Relaxed point defects in BiLu15O24 (R-3)

Each is one defect in a periodic cell, named by the atoms that it adds and removes. Nearby atoms may have rearranged, and its site needn't be the most stable one. Unless it was free, the lattice is the bulk crystal's, which may come from another functional.

Lu in place of one O atom (Bi2Lu31O47, charge +3), loosely relaxed in r2SCAN:
80
Lattice="7.3597 4.2492 -6.0016 -7.3597 4.2492 -6.0016 0 8.4983 6.0016" pbc="T T T"
O -1.861 7.762 -8.572
Lu -1.831 10.005 -8.591
O 1.745 7.223 -8.476
O 0.267 10.577 -8.477
O -0.24 12.774 -6.82
O -3.53 6.098 -6.733
O 3.949 6.484 -6.723
O -0.234 6.451 -6.54
O 1.959 9.314 -6.547
O -1.684 9.801 -6.468
Lu 1.864 7.174 -6.189
Lu -2.063 7.606 -6.165
Lu 0.329 10.733 -6.201
Lu -0.07 4.246 -5.964
Lu -1.833 13.717 -5.934
Lu -3.848 4.132 -5.773
O 1.914 5.018 -5.382
O 2.02 11.972 -5.389
O -3.989 8.531 -5.329
O -5.667 5.388 -5.084
O 0.042 14.999 -4.941
Lu 5.622 3.328 -4.64
O 1.841 7.534 -4.055
O -0.113 10.583 -4.069
O -1.727 7.387 -4.05
O -0.334 4.346 -3.794
O 3.772 10.286 -3.831
O -3.458 10.904 -3.809
O -1.945 13.611 -3.687
O -3.353 4.263 -3.639
O 5.377 7.687 -3.625
Lu 1.835 11.383 -3.268
Lu 0.235 2.316 -3.25
Lu 1.63 5.415 -3.202
Lu -3.467 8.635 -3.18
Lu -5.527 11.377 -3.19
Lu 5.268 11.793 -3.212
Lu -3.598 2.177 -3.02
Lu -7.292 8.495 -3.026
Bi -0.006 8.491 -2.941
Lu -3.79 14.691 -2.855
Lu -5.28 5.17 -2.844
Lu -1.843 5.578 -2.788
Lu 3.426 8.375 -2.83
Lu -1.637 11.552 -2.8
Lu -0.053 14.58 -2.681
O 3.286 12.804 -2.521
O 2.067 3.436 -2.361
O -5.359 9.275 -2.342
O 3.43 6.141 -2.182
O -3.785 6.69 -2.239
O 0.37 12.589 -2.153
O 0.115 6.384 -1.925
O -1.879 9.474 -1.931
O 1.801 9.664 -1.916
O -0.164 2.411 -1.102
O -5.333 11.756 -1.059
O 5.38 11.497 -0.942
O 3.924 8.427 -0.661
O -1.997 11.986 -0.663
O -2.04 5.064 -0.634
Lu 3.584 12.845 -0.47
Lu 1.862 3.046 -0.19
Lu -5.695 9.725 -0.192
Lu -3.677 6.421 -0.031
Lu 3.586 6.35 0.028
Lu -1.656 3.188 0.222
Lu -0.257 6.266 0.223
Lu 2.067 9.431 0.23
Lu -1.848 9.84 0.218
O 1.638 7.297 0.53
O -1.916 7.684 0.53
O 0.237 10.586 0.506
O 0.33 4.231 0.815
O -3.881 10.393 0.84
O 3.635 11.032 0.962
O -0.259 6.414 2.549
O 1.88 9.311 2.512
O -1.637 9.721 2.536
Bi 0.103 8.813 5.521

Lu in place of one O atom (Bi2Lu31O47, charge +5), relaxed in r2SCAN:
80
Lattice="7.3597 4.2492 -6.0016 -7.3597 4.2492 -6.0016 0 8.4983 6.0016" pbc="T T T"
O -1.888 7.849 -8.581
Lu -1.848 10.015 -8.504
O 0.272 10.529 -8.502
O 1.803 7.218 -8.443
O -0.222 12.731 -6.894
O -3.532 6.106 -6.734
O 4.03 6.342 -6.673
O -0.223 6.476 -6.543
O 1.992 9.302 -6.507
O -1.694 9.834 -6.424
Lu 1.894 7.148 -6.162
Lu -2.054 7.626 -6.154
Lu 0.344 10.708 -6.203
Lu -1.79 13.7 -6.062
Bi -7.14 4.467 -6.042
Lu -0.086 4.26 -5.947
Lu -3.816 4.15 -5.746
O 1.902 5.017 -5.372
O 2.024 11.971 -5.412
O -3.987 8.551 -5.313
O -5.575 5.434 -4.968
O 0.074 14.95 -4.936
O -1.727 7.422 -4.055
O -0.121 10.617 -4.087
O 1.84 7.53 -4.048
O -0.342 4.34 -3.771
O 3.797 10.285 -3.832
O -3.483 10.98 -3.785
O 5.391 7.591 -3.737
O -1.948 13.76 -3.748
O -3.324 4.263 -3.644
Lu 1.824 11.369 -3.294
Lu 0.201 2.299 -3.248
Lu 1.615 5.423 -3.191
Lu -3.452 8.668 -3.171
Lu -7.256 8.452 -3.086
Lu -3.584 2.159 -3.044
Bi 0.002 8.511 -2.957
Lu 3.437 8.366 -2.866
Lu -5.221 5.173 -2.755
Lu -1.831 5.619 -2.815
Lu -1.631 11.586 -2.827
Lu -3.887 14.663 -2.833
Lu 0.014 14.593 -2.663
O 3.283 12.796 -2.599
O 2.027 3.431 -2.349
O -5.355 9.34 -2.334
O 3.418 6.143 -2.164
O -3.769 6.726 -2.223
O 0.387 12.602 -2.145
O -1.859 9.529 -1.96
O 0.104 6.421 -1.935
O 1.818 9.667 -1.933
O -0.069 2.086 -1.046
O -5.62 11.951 -1.028
O 5.434 11.595 -0.888
O -2.038 5.055 -0.674
O 3.928 8.434 -0.689
O -2.013 12.02 -0.691
Lu 3.472 12.752 -0.549
Lu 1.901 3.053 -0.197
Lu -5.707 9.678 -0.195
Lu -3.658 6.427 -0.021
Lu 3.57 6.373 0.049
Lu -1.613 3.208 0.127
Lu -0.263 6.276 0.2
Lu 2.035 9.427 0.21
Lu -1.844 9.853 0.187
O 1.62 7.296 0.544
O -1.907 7.696 0.519
O 0.224 10.601 0.502
O 0.322 4.207 0.734
O -3.911 10.452 0.774
O 3.554 11.027 0.947
Lu 5.519 11.636 1.434
O -0.28 6.368 2.536
O 1.82 9.303 2.515
O -1.653 9.722 2.499
Lu 1.779 7.142 2.774
Lu -2.078 7.555 2.773

Lu in place of one O atom (Bi2Lu31O47, charge -1), loosely relaxed in r2SCAN:
80
Lattice="7.3597 4.2492 -6.0016 -7.3597 4.2492 -6.0016 0 8.4983 6.0016" pbc="T T T"
O -1.746 7.731 -8.809
O 1.662 7.26 -8.482
O 0.233 10.525 -8.434
O -3.41 6.076 -6.847
O 3.809 6.578 -6.761
O -0.289 12.74 -6.798
O -0.274 6.445 -6.539
O -1.707 9.739 -6.488
O 1.938 9.342 -6.422
Lu 1.792 7.192 -6.201
Lu 0.268 10.724 -6.179
Lu -2.088 7.58 -6.148
Lu -0.118 4.248 -5.971
Lu 3.696 10.688 -5.919
Lu 5.62 7.315 -5.775
Lu -1.873 13.694 -5.815
Lu -3.94 4.262 -5.731
O 1.854 5.047 -5.393
O -4 8.518 -5.401
O 1.982 11.971 -5.344
Lu 6.016 3.575 -5.007
O 0.096 14.779 -4.887
O -5.102 5.873 -4.689
O -1.758 7.3 -4.041
O 1.815 7.549 -4.041
O -0.147 10.549 -4.033
O -0.316 4.374 -3.828
O -3.469 10.82 -3.823
O 3.787 10.327 -3.742
O -3.3 4.198 -3.556
O 5.361 7.723 -3.56
O -1.995 13.459 -3.618
Lu 1.615 5.416 -3.215
Lu -3.523 8.543 -3.222
Lu 1.838 11.413 -3.227
Lu -3.653 2.154 -3.002
Lu -7.325 8.446 -3.007
Lu -3.678 14.814 -2.972
Bi -0.045 8.465 -2.923
Lu 3.429 8.391 -2.808
Lu -5.213 5.216 -2.737
Lu -1.82 5.484 -2.686
Lu 5.474 5.712 -2.678
Lu -1.691 11.497 -2.743
Lu -0.15 14.588 -2.721
O 3.321 12.787 -2.45
O 2.1 3.465 -2.437
O -5.382 9.219 -2.372
O 3.403 6.157 -2.176
O -3.701 6.693 -2.093
O 0.323 12.573 -2.143
O 0.113 6.353 -1.885
O -1.955 9.408 -1.918
O 1.753 9.639 -1.949
O -0.406 2.812 -1.326
O -5.192 11.655 -1.113
O 5.312 11.267 -0.961
O 3.902 8.408 -0.644
O -2.054 11.974 -0.604
O -2.089 5.067 -0.507
Lu 3.573 12.877 -0.346
Lu 1.769 3.008 -0.227
Lu -5.723 9.716 -0.208
Lu 3.576 6.323 0.015
Lu 2.082 9.429 0.204
Lu -1.916 9.854 0.249
Lu -0.289 6.2 0.274
O 1.617 7.275 0.495
O 0.226 10.578 0.457
O -1.896 7.691 0.585
O 0.302 4.176 0.858
O -3.952 10.383 0.864
O 3.72 11.058 0.914
O 2.067 9.308 2.351
O -1.698 9.792 2.449
O -0.245 6.358 2.521
Lu 0.281 10.787 2.723
Lu 1.822 7.149 2.788
Lu -1.982 7.615 2.924
Bi 0.375 9.008 5.036

Lu in place of one O atom (Bi2Lu31O47, charge +2, atomic moments summing to 0.5 μB), loosely relaxed in r2SCAN:
80
Lattice="7.3597 4.2492 -6.0016 -7.3597 4.2492 -6.0016 0 8.4983 6.0016" pbc="T T T"
O -1.806 7.76 -8.61
Lu -1.884 10.013 -8.579
O 1.712 7.227 -8.485
O 0.232 10.565 -8.48
O -3.501 6.099 -6.763
O -0.267 12.768 -6.804
O 3.919 6.517 -6.739
O -0.247 6.436 -6.524
O 1.938 9.316 -6.543
O -1.705 9.788 -6.451
Lu 1.839 7.18 -6.201
Lu -2.063 7.6 -6.158
Lu 0.302 10.731 -6.199
Lu -0.081 4.233 -5.952
Lu -1.827 13.748 -5.855
Lu -3.877 4.152 -5.774
Lu 5.689 7.415 -5.765
O 1.898 5.017 -5.383
O 2.009 11.955 -5.382
O -3.996 8.523 -5.33
O -5.618 5.431 -5.082
O 0.055 14.884 -4.897
Lu 5.81 3.502 -4.719
O 1.839 7.536 -4.055
O -0.119 10.56 -4.062
O -1.735 7.367 -4.042
O -0.333 4.326 -3.784
O 3.768 10.29 -3.821
O -3.473 10.879 -3.786
O -3.363 4.256 -3.634
O 5.365 7.705 -3.596
O -1.96 13.528 -3.637
Lu 1.829 11.385 -3.259
Lu 1.62 5.41 -3.201
Lu -3.488 8.622 -3.178
Lu -3.625 2.171 -3.023
Lu -7.313 8.499 -3.005
Lu -5.303 5.175 -2.868
Bi -0.016 8.474 -2.938
Lu -3.701 14.769 -2.901
Lu -1.845 5.552 -2.774
Lu 3.419 8.383 -2.81
Lu -1.644 11.519 -2.777
Lu -0.093 14.559 -2.685
O 3.296 12.791 -2.501
O 2.081 3.44 -2.381
O -5.373 9.277 -2.339
O -3.794 6.678 -2.232
O 3.394 6.162 -2.146
O 0.36 12.568 -2.136
O 0.107 6.371 -1.917
O -1.893 9.438 -1.92
O 1.793 9.659 -1.919
O -0.201 2.527 -1.13
O 5.458 11.542 -0.956
O -5.337 11.725 -1.039
O -2.05 5.058 -0.612
O 3.94 8.44 -0.636
O -2.007 11.967 -0.644
Lu 3.585 12.871 -0.432
Lu 1.842 3.032 -0.195
Lu -5.711 9.712 -0.174
Lu -3.689 6.408 -0.026
Lu 3.581 6.356 0.055
Lu -0.26 6.249 0.235
Lu 2.094 9.436 0.227
Lu -1.856 9.84 0.229
O 1.628 7.309 0.526
O -1.923 7.676 0.53
O 0.248 10.573 0.504
O 0.332 4.227 0.845
O -3.892 10.382 0.84
O 3.783 11.07 0.934
O 2.007 9.338 2.444
O -0.262 6.407 2.535
O -1.662 9.743 2.509
Lu 1.82 7.162 2.819
Lu -2.085 7.559 2.786
Lu 0.271 10.77 2.756
Bi 0.108 8.811 5.198

Lu in place of one O atom (Bi2Lu31O47, charge +4, atomic moments summing to 0.5 μB), loosely relaxed in r2SCAN:
80
Lattice="7.3597 4.2492 -6.0016 -7.3597 4.2492 -6.0016 0 8.4983 6.0016" pbc="T T T"
Lu -1.838 10 -8.579
O 1.769 7.226 -8.46
O -1.879 7.78 -8.543
O 0.27 10.562 -8.489
O -0.23 12.765 -6.85
O -3.547 6.098 -6.722
O 3.984 6.436 -6.715
O -0.228 6.464 -6.533
O 1.969 9.312 -6.528
O -1.685 9.811 -6.464
Lu 1.879 7.163 -6.175
Lu -2.064 7.614 -6.164
Lu 0.329 10.726 -6.204
Lu -0.07 4.254 -5.959
Lu -1.816 13.716 -5.992
Lu -3.819 4.138 -5.753
O 1.91 5.021 -5.379
O 2.024 11.974 -5.4
O -3.993 8.541 -5.322
O -5.645 5.381 -5.02
O 0.062 15.004 -4.941
Lu 5.543 3.247 -4.586
O -1.729 7.404 -4.051
O 1.843 7.533 -4.05
O -0.116 10.606 -4.078
O -0.339 4.348 -3.786
O 3.777 10.286 -3.834
O -3.458 10.942 -3.812
O 5.387 7.661 -3.675
O -1.942 13.704 -3.721
O -3.339 4.263 -3.638
Lu 1.83 11.383 -3.276
Lu 0.208 2.318 -3.244
Lu 1.627 5.417 -3.198
Lu -3.454 8.653 -3.181
Lu 5.264 11.795 -3.221
Lu -7.281 8.478 -3.05
Lu -3.595 2.169 -3.028
Bi 0.001 8.502 -2.953
Lu -5.253 5.174 -2.795
Lu -1.836 5.598 -2.801
Lu 3.435 8.369 -2.845
Lu -1.632 11.578 -2.817
Lu -3.849 14.67 -2.838
Lu -0.027 14.596 -2.664
O 3.282 12.804 -2.547
O 2.042 3.432 -2.345
O -5.353 9.305 -2.34
O 3.429 6.141 -2.183
O -3.774 6.711 -2.231
O 0.374 12.601 -2.153
O 0.111 6.402 -1.931
O -1.867 9.509 -1.948
O 1.808 9.666 -1.921
O -0.11 2.221 -1.066
O -5.436 11.85 -1.07
O 5.391 11.529 -0.921
O -2.036 5.053 -0.651
O 3.924 8.435 -0.673
O -2.001 12.006 -0.678
Lu 3.55 12.818 -0.494
Lu 1.873 3.041 -0.185
Lu -5.695 9.695 -0.196
Lu -3.669 6.42 -0.027
Lu 3.591 6.358 0.021
Lu -1.631 3.189 0.18
Lu -0.261 6.268 0.208
Lu 2.054 9.432 0.223
Lu -1.845 9.847 0.202
O 1.633 7.294 0.526
O -1.913 7.688 0.522
O 0.229 10.592 0.508
O 0.323 4.22 0.779
O -3.895 10.424 0.806
O 3.577 11.037 0.969
O -0.267 6.403 2.545
O 1.826 9.299 2.53
O -1.647 9.717 2.519
Lu 1.821 7.119 2.766
Bi 0.206 8.697 5.714

Bi in place of one O atom (Bi3Lu30O47, charge +1), loosely relaxed in r2SCAN:
80
Lattice="7.3597 4.2492 -6.0016 -7.3597 4.2492 -6.0016 0 8.4983 6.0016" pbc="T T T"
Lu -0.161 6.261 -8.839
O 1.775 7.231 -8.475
O -1.82 7.864 -8.519
O 0.322 10.662 -8.421
Lu -1.821 10.315 -8.327
O -3.556 6.091 -6.818
O -0.312 12.816 -6.775
O 4.03 6.321 -6.675
O -0.235 6.486 -6.564
O 1.957 9.29 -6.539
O -1.655 9.784 -6.273
Lu 1.905 7.101 -6.217
Lu -2.078 7.609 -6.2
Lu 0.347 10.789 -6.166
Lu -0.086 4.299 -6.003
Lu -3.751 10.627 -5.892
Lu -3.835 4.138 -5.784
O 1.889 4.986 -5.413
O 2.058 11.95 -5.42
O -4.02 8.496 -5.325
O -5.687 5.283 -5.061
O 0.161 14.972 -5.039
Bi 5.263 4.604 -4.54
O -1.732 7.366 -4.074
O 1.915 7.531 -4.079
O -0.1 10.628 -4.052
O 3.73 10.299 -3.879
O -0.321 4.361 -3.801
O -3.447 10.892 -3.749
O -3.336 4.264 -3.637
O -1.982 13.626 -3.608
O 5.398 7.87 -3.549
Lu 1.81 11.433 -3.298
Lu 0.24 2.316 -3.218
Lu 1.682 5.438 -3.219
Lu -3.455 8.628 -3.193
Lu -5.493 11.409 -3.181
Lu -3.566 2.148 -2.984
Bi -0.005 8.495 -3.024
Lu -7.293 8.585 -2.971
Lu -5.288 5.162 -2.837
Lu -1.824 5.576 -2.805
Lu 3.43 8.445 -2.766
Lu -1.619 11.609 -2.805
O 3.294 12.811 -2.633
O 2.037 3.473 -2.353
O -3.773 6.682 -2.252
O -5.334 9.279 -2.342
O 0.362 12.707 -2.203
O 3.384 6.22 -2.073
O -1.824 9.461 -1.967
O 0.128 6.417 -1.947
O 1.78 9.716 -1.923
O 5.314 11.415 -1.215
O -0.16 2.237 -1.053
O -5.271 11.717 -1.066
O -2.024 5.01 -0.66
O -1.991 11.973 -0.672
O 4.006 8.422 -0.61
Lu 3.432 12.494 -0.534
Lu 1.84 2.942 -0.206
Lu -5.659 9.69 -0.183
Lu -3.671 6.368 -0.056
Lu -0.236 6.228 0.203
Lu 1.973 9.342 0.21
Lu -1.832 9.848 0.191
Lu 5.493 9.79 0.185
Lu -1.604 3.174 0.253
O -1.896 7.661 0.428
O 0.221 10.607 0.502
O 1.648 7.217 0.553
O 0.333 4.192 0.825
O -3.85 10.394 0.846
O 3.417 10.763 0.75
O -0.218 6.465 2.496
O -1.618 9.72 2.48
O 1.881 9.329 2.55
Lu -2.109 7.558 2.694
Lu 3.633 10.609 2.979
Bi 0.086 8.459 5.621

Bi in place of one O atom (Bi3Lu30O47, charge +3), loosely relaxed in r2SCAN:
80
Lattice="7.3597 4.2492 -6.0016 -7.3597 4.2492 -6.0016 0 8.4983 6.0016" pbc="T T T"
Lu -0.177 6.217 -8.767
Lu -1.807 9.863 -8.718
O -1.883 7.697 -8.573
O 1.746 7.245 -8.455
O 0.272 10.565 -8.525
O -3.51 6.057 -6.777
O -0.315 12.855 -6.821
O 4.035 6.674 -6.736
O -1.643 9.763 -6.551
O -0.239 6.533 -6.523
O 1.959 9.342 -6.503
Lu 0.271 10.784 -6.284
Lu -5.444 7.227 -6.198
Lu 1.87 7.188 -6.181
Lu -2.075 7.633 -6.224
Lu -3.622 10.612 -5.971
Bi -7.186 4.268 -5.9
Lu -3.872 4.126 -5.752
Lu -0.36 4.484 -5.804
Lu -1.805 14.05 -5.765
Bi 4.452 4.693 -5.708
O 2.059 11.959 -5.532
O 1.773 5.045 -5.341
O -3.942 8.522 -5.335
O -5.507 5.432 -4.921
O 0.17 14.884 -4.916
O -1.631 7.43 -4.055
O -0.111 10.627 -4.12
O 1.916 7.568 -4.015
O 3.795 10.297 -3.869
O -3.415 10.88 -3.764
O -0.339 4.342 -3.661
O 5.409 7.666 -3.694
O -3.291 4.235 -3.624
O -1.934 13.536 -3.614
Lu 1.858 11.387 -3.507
Lu 0.299 2.285 -3.18
Lu -3.439 8.656 -3.19
Lu -5.499 11.369 -3.164
Lu 1.638 5.456 -3.143
Lu -7.319 8.51 -2.998
Bi 0.015 8.508 -2.962
Lu -3.648 14.823 -2.967
Lu -5.215 5.173 -2.766
Lu -1.833 5.616 -2.758
Lu 3.536 8.397 -2.78
Lu -1.587 11.559 -2.779
O 3.243 12.736 -2.52
O 2.078 3.459 -2.357
O -5.346 9.28 -2.36
O 3.493 6.147 -2.19
O -3.729 6.708 -2.234
O 0.442 12.616 -2.015
O 0.133 6.476 -1.906
O -1.82 9.456 -1.917
O 1.966 9.901 -1.813
O -0.052 2.078 -1.005
O -5.502 11.832 -1.011
O 5.68 11.762 -0.965
Lu 2.193 11.929 -0.731
O -1.956 5.105 -0.64
O 4.041 8.453 -0.598
O -2.032 11.966 -0.645
Lu -5.697 9.692 -0.216
Lu -3.621 6.409 -0.049
Lu -1.488 3.245 0.175
Lu -1.801 9.876 0.234
Lu -0.223 6.277 0.255
Lu 2.113 9.219 0.314
O -1.878 7.714 0.538
O 0.41 10.769 0.476
O 1.721 7.151 0.566
O 0.392 4.228 0.796
O -3.869 10.388 0.809
O 3.539 10.833 0.804
O -0.251 6.434 2.545
O 1.918 9.29 2.534
O -1.618 9.755 2.498
Lu -2.085 7.606 2.808
Lu -3.635 10.614 3.01

Bi in place of one O atom (Bi3Lu30O47, charge +5), loosely relaxed in r2SCAN:
80
Lattice="7.3597 4.2492 -6.0016 -7.3597 4.2492 -6.0016 0 8.4983 6.0016" pbc="T T T"
Lu -3.637 6.33 -8.934
Lu -0.168 6.227 -8.78
O -1.862 7.729 -8.635
Lu -1.793 9.881 -8.618
O 1.767 7.234 -8.454
O 0.287 10.558 -8.514
O -3.488 6.061 -6.776
O -0.329 12.858 -6.835
O 4.053 6.463 -6.687
O -0.192 6.517 -6.502
O 1.986 9.333 -6.498
O -1.633 9.765 -6.506
Lu 0.293 10.791 -6.284
Lu -5.432 7.236 -6.194
Lu 1.906 7.19 -6.192
Lu -2.058 7.625 -6.183
Lu -3.626 10.617 -5.931
Bi -7.223 4.324 -5.811
Lu -0.371 4.468 -5.828
Lu -1.791 14.062 -5.792
Lu -3.883 4.123 -5.743
O 2.077 11.976 -5.568
Bi 4.318 4.627 -5.476
O 2.065 4.957 -5.395
O -3.933 8.525 -5.324
O -5.508 5.426 -4.92
O 0.149 14.917 -4.934
O -1.638 7.431 -4.054
O -0.094 10.644 -4.124
O 1.939 7.52 -4.025
O 3.805 10.291 -3.883
O 5.402 7.564 -3.769
O -0.269 4.373 -3.703
O -3.441 10.899 -3.738
O -1.954 13.563 -3.652
O -3.271 4.213 -3.631
Lu 1.888 11.377 -3.578
Lu 0.315 2.291 -3.191
Lu -3.444 8.665 -3.176
Lu 5.278 11.861 -3.167
Lu 1.655 5.472 -3.097
Lu -5.526 11.392 -3.144
Lu -7.314 8.497 -3.02
Bi 0.017 8.516 -2.98
Lu -5.194 5.17 -2.759
Lu -1.815 5.616 -2.79
Lu 3.548 8.381 -2.804
Lu -1.596 11.572 -2.8
O 3.237 12.698 -2.451
O -5.36 9.31 -2.355
O 2.09 3.462 -2.349
O -3.714 6.705 -2.249
O 3.5 6.16 -2.146
O 0.409 12.621 -2.034
O 0.138 6.483 -1.898
O -1.8 9.469 -1.931
O 1.948 9.852 -1.849
O -0.029 2.031 -1.009
O -5.681 11.926 -0.966
O 5.522 11.857 -0.871
Lu 2.056 11.821 -0.848
O -1.961 5.086 -0.674
O 4.019 8.485 -0.576
O -2.039 11.986 -0.645
Lu -5.724 9.704 -0.229
Lu -3.595 6.419 -0.074
Lu -1.488 3.247 0.109
Lu -1.818 9.871 0.224
Lu -0.234 6.275 0.256
Lu 2.115 9.194 0.304
O 0.411 10.774 0.441
O 1.702 7.158 0.595
O -1.879 7.715 0.55
O 3.516 11.038 0.737
O 0.375 4.219 0.777
O -3.897 10.398 0.796
O 1.965 9.32 2.494
O -1.609 9.759 2.484
O -0.27 6.43 2.572
Lu -3.623 10.59 3.01

Bi in place of one O atom (Bi3Lu30O47, charge -1), loosely relaxed in r2SCAN:
80
Lattice="7.3597 4.2492 -6.0016 -7.3597 4.2492 -6.0016 0 8.4983 6.0016" pbc="T T T"
Bi -1.025 8.536 -10.66
Lu -0.24 6.26 -8.773
Lu 1.995 9.424 -8.847
Lu -1.861 10.023 -8.464
O 1.713 7.238 -8.437
O 0.262 10.67 -8.366
O -2.046 7.811 -8.284
O -3.586 6.073 -6.816
O -0.35 12.832 -6.849
O 3.966 6.5 -6.743
O -0.234 6.468 -6.453
O 1.894 9.306 -6.494
O -1.673 9.806 -6.333
Lu 1.875 7.143 -6.2
Lu 0.283 10.829 -6.167
Lu -2.12 7.574 -6.147
Lu 3.654 10.564 -6.054
Lu -0.033 4.296 -6.001
Lu -3.707 10.666 -5.921
Lu -3.935 4.183 -5.759
Lu 5.755 7.326 -5.777
Lu -1.764 14.062 -5.716
O 1.983 5.01 -5.365
O 2.075 11.916 -5.409
O -4.016 8.549 -5.333
O -5.447 5.549 -4.938
O 0.298 14.263 -4.746
O -1.769 7.375 -3.997
O 1.892 7.569 -4.042
O -0.128 10.65 -4.023
O 3.723 10.287 -3.863
O -0.325 4.392 -3.813
O -3.467 10.887 -3.755
O -3.352 4.229 -3.609
O 5.344 7.696 -3.622
O -2.083 13.585 -3.537
Lu 0.275 2.354 -3.306
Lu 1.633 5.476 -3.205
Lu -3.494 8.621 -3.188
Lu 1.79 11.493 -3.246
Lu -3.67 2.151 -2.999
Lu 3.682 2.215 -3
Bi -0.013 8.532 -2.995
Lu -1.865 5.557 -2.785
Lu -1.652 11.623 -2.754
Lu 3.465 8.431 -2.747
O 3.324 12.787 -2.461
O 2.018 3.516 -2.397
O -5.395 9.286 -2.416
O -3.805 6.677 -2.217
O 3.393 6.21 -2.108
O 0.306 12.676 -2.144
O 0.096 6.431 -1.947
O -1.883 9.483 -1.946
O 1.772 9.698 -1.941
O 5.396 11.343 -1.284
O -0.123 2.337 -1.168
O -5.436 11.745 -1.046
O -2.023 4.998 -0.639
O 4.018 8.488 -0.575
O -2.009 12.01 -0.605
Lu 3.762 12.727 -0.327
Lu 1.847 2.986 -0.2
Lu -5.662 9.641 -0.188
Lu -0.255 6.221 0.191
Lu 2.08 9.425 0.211
Lu -1.856 9.882 0.199
O -1.934 7.67 0.412
O 1.651 7.256 0.515
O 0.23 10.599 0.471
O 0.306 4.192 0.803
O -3.881 10.401 0.815
O 3.485 10.917 0.78
O -0.274 6.427 2.427
O 1.937 9.353 2.49
O -1.673 9.772 2.462
Lu -2.169 7.557 2.637
Lu 1.837 7.156 2.755
Lu -0.008 4.285 3.008
Bi -0.074 8.54 4.775

Bi in place of one O atom (Bi3Lu30O47, charge -3), loosely relaxed in r2SCAN:
80
Lattice="7.3597 4.2492 -6.0016 -7.3597 4.2492 -6.0016 0 8.4983 6.0016" pbc="T T T"
Lu -0.255 6.278 -8.752
O 1.668 7.27 -8.511
O 0.273 10.512 -8.49
O -1.931 7.709 -8.424
O -3.647 6.002 -6.814
O 3.793 6.567 -6.825
O -0.294 12.798 -6.797
O 2.025 9.31 -6.56
O -0.302 6.367 -6.53
O -1.694 9.859 -6.538
Lu 1.745 7.178 -6.198
Lu 0.309 10.681 -6.202
Lu -2.022 7.658 -6.14
Lu 1.622 13.899 -6.132
Lu 0.001 4.268 -5.984
Lu -3.475 10.967 -5.973
Lu -1.789 14.068 -5.778
Lu 5.568 7.264 -5.748
O 1.968 5 -5.357
O 2.085 11.925 -5.388
Bi -4.688 8.711 -5.08
O -5.684 5.179 -4.957
O 5.38 5.157 -4.907
O 0.108 14.935 -4.915
O 2.092 7.456 -4.081
O -0.109 10.846 -4.074
O -1.877 7.224 -3.977
O -0.328 4.279 -3.835
O 3.844 10.323 -3.815
O -3.377 11.293 -3.789
Bi 0.034 8.512 -3.683
O -3.339 4.199 -3.647
O 5.408 7.737 -3.554
O -1.937 13.641 -3.618
Lu -5.453 11.386 -3.27
Lu 1.864 11.501 -3.209
Lu 1.719 5.405 -3.131
Lu -7.191 8.42 -3.079
Lu -3.663 14.847 -2.995
Lu 3.687 14.86 -2.997
Lu -5.221 5.17 -2.816
Lu 5.502 5.637 -2.76
Lu 3.488 8.444 -2.784
Lu -1.773 5.469 -2.742
Lu -3.327 8.523 -2.735
Lu -1.576 11.651 -2.733
O 1.973 3.363 -2.463
O 3.409 12.769 -2.406
O 0.392 12.754 -2.173
O 3.494 6.227 -2.136
O -3.712 6.58 -2.106
O -5.251 9.303 -2.124
O 1.917 9.823 -1.964
O 0.161 6.154 -1.944
O -1.821 9.647 -1.905
O -0.392 1.986 -1.204
O 5.562 11.544 -1.104
O -5.55 11.802 -1.068
O 4.046 8.68 -0.692
O -2.047 4.976 -0.617
O -1.972 12.026 -0.574
Lu 1.589 2.506 -0.472
Lu 3.833 12.856 -0.234
Lu -3.614 6.312 0.038
Bi 7.28 12.65 -0.027
Lu 2.076 9.536 0.139
Lu -0.089 6.107 0.155
Lu -1.812 9.833 0.193
Lu -3.896 12.578 0.207
O 1.638 7.495 0.447
O -1.834 7.634 0.451
O 0.226 10.595 0.481
O 0.041 3.905 0.693
O -3.899 10.37 0.798
O 3.629 10.972 0.841
O -1.693 9.698 2.434
O -0.182 6.34 2.469
O 1.888 9.337 2.525
Lu -2.019 7.532 2.731
Lu 0.204 10.74 2.697
